Relaxed crystal structures

CaFe2ScN3 (Pmmm), relaxed in r2SCAN:
{"group": "Pmmm", "cell": {"a": 3.268, "b": 3.669, "c": 7.339}, "sites": [["Ca", "1a", 0, 0, 0], ["Fe", "2t", 0.5, 0.5, 0.2489], ["Sc", "1c", 0, 0, 0.5], ["N", "1f", 0.5, 0.5, 0], ["N", "2s", 0.5, 0, 0.2998]]}

CaFe2ScN3 (R3m), relaxed in r2SCAN:
{"group": "R3m", "cell": {"a": 3.279, "c": 26.391}, "sites": [["N", "3a", 0, 0, 0], ["Sc", "3a", 0, 0, 0.3897], ["N", "3a", 0, 0, 0.7647], ["Ca", "3a", 0, 0, 0.156], ["N", "3a", 0, 0, 0.5539], ["Fe", "3a", 0, 0, 0.9125], ["Fe", "3a", 0, 0, 0.6383]]}

CaFe2ScN3 (P-4m2), relaxed in r2SCAN:
{"group": "P-4m2", "cell": {"a": 3.533, "c": 7.425}, "sites": [["Ca", "1a", 0, 0, 0], ["N", "1b", 0.5, 0.5, 0], ["Sc", "1d", 0, 0, 0.5], ["Fe", "2f", 0.5, 0.5, 0.2466], ["N", "2g", 0, 0.5, 0.3374]]}

CaFe2ScN3 (P42/mmc), relaxed in r2SCAN:
{"group": "P4_2/mmc", "cell": {"a": 3.535, "c": 14.897}, "sites": [["Ca", "2b", 0.5, 0.5, 0], ["N", "2a", 0, 0, 0], ["Sc", "2f", 0.5, 0.5, 0.25], ["Fe", "4g", 0, 0, 0.1234], ["N", "4i", 0, 0.5, 0.1693]]}

CaFe2ScN3 (Cm), relaxed in r2SCAN:
{"group": "Cm", "cell": {"a": 10.686, "b": 3.115, "c": 5.509, "beta": 107.03}, "sites": [["Ca", "2a", 0.393, 0, 0.185], ["Sc", "2a", 0.6268, 0, 0.7626], ["Fe", "2a", 0.1532, 0, 0.3246], ["Fe", "2a", 0.8679, 0, 0.6606], ["N", "2a", 0.2779, 0, 0.7286], ["N", "2a", 0.6861, 0, 0.1635], ["N", "2a", 0.0091, 0, 0.5204]]}

MgFe2ScN3 (Cm), relaxed in r2SCAN:
{"group": "Cm", "cell": {"a": 10.845, "b": 3.044, "c": 5.215, "beta": 113.93}, "sites": [["Mg", "2a", 0.39, 0, 0.19], ["Sc", "2a", 0.6333, 0, 0.7597], ["Fe", "2a", 0.1526, 0, 0.3051], ["Fe", "2a", 0.8666, 0, 0.6342], ["N", "2a", 0.291, 0, 0.7507], ["N", "2a", 0.7275, 0, 0.2033], ["N", "2a", 0.01, 0, 0.4745]]}

CaFe2ScN3 (P21/m), relaxed in r2SCAN:
{"group": "P2_1/m", "cell": {"a": 5.607, "b": 3.231, "c": 9.375, "beta": 87.85}, "sites": [["Sc", "2e", 0.2633, 0.25, -0.0036], ["N", "2e", 0.9272, 0.25, 0.1485], ["N", "2e", 0.3953, 0.75, 0.1239], ["Ca", "2e", 0.5371, 0.25, 0.2982], ["Fe", "2e", 0.0598, 0.75, 0.2379], ["N", "2e", 0.2383, 0.75, 0.4315], ["Fe", "2e", 0.1474, 0.25, 0.5117]]}

CaFe2ScN3 (P2/m), relaxed in r2SCAN:
{"group": "P2/m", "cell": {"a": 5.355, "b": 3.262, "c": 10.814, "beta": 106.27}, "sites": [["Sc", "1a", 0, 0, 0], ["Sc", "1e", 0.5, 0.5, 0], ["N", "2m", 0.7539, 0, 0.1319], ["N", "2n", 0.2285, 0.5, 0.1182], ["Ca", "2m", 0.4703, 0, 0.2722], ["Fe", "2n", 0.9683, 0.5, 0.2145], ["N", "2n", 0.1906, 0.5, 0.3794], ["Fe", "1h", 0.5, 0.5, 0.5], ["Fe", "1f", 0, 0.5, 0.5]]}

CaFe2ScN3 (Pmmn), relaxed in r2SCAN:
{"group": "Pmmn", "origin": 2, "cell": {"a": 6.713, "b": 6.838, "c": 14.9}, "sites": [["Ca", "4e", 0.25, 0.0073, 0.0284], ["Ca", "4f", 0.0027, 0.25, 0.3391], ["Fe", "4e", 0.25, 0.0219, 0.7779], ["Fe", "4e", 0.25, 0.5687, 0.2293], ["Fe", "4f", 0.0304, 0.25, 0.874], ["Fe", "4f", 0.5683, 0.25, 0.119], ["Sc", "4e", 0.25, 0.5025, 0.4999], ["Sc", "4f", 0.0034, 0.25, 0.6382], ["N", "4e", 0.25, 0.0219, 0.65], ["N", "4e", 0.25, 0.5256, 0.3542], ["N", "4f", 0.4997, 0.25, 0.5005], ["N", "4f", 0.5066, 0.25, 0.9973], ["N", "8g", 0.0107, 0.0092, 0.1721]]}
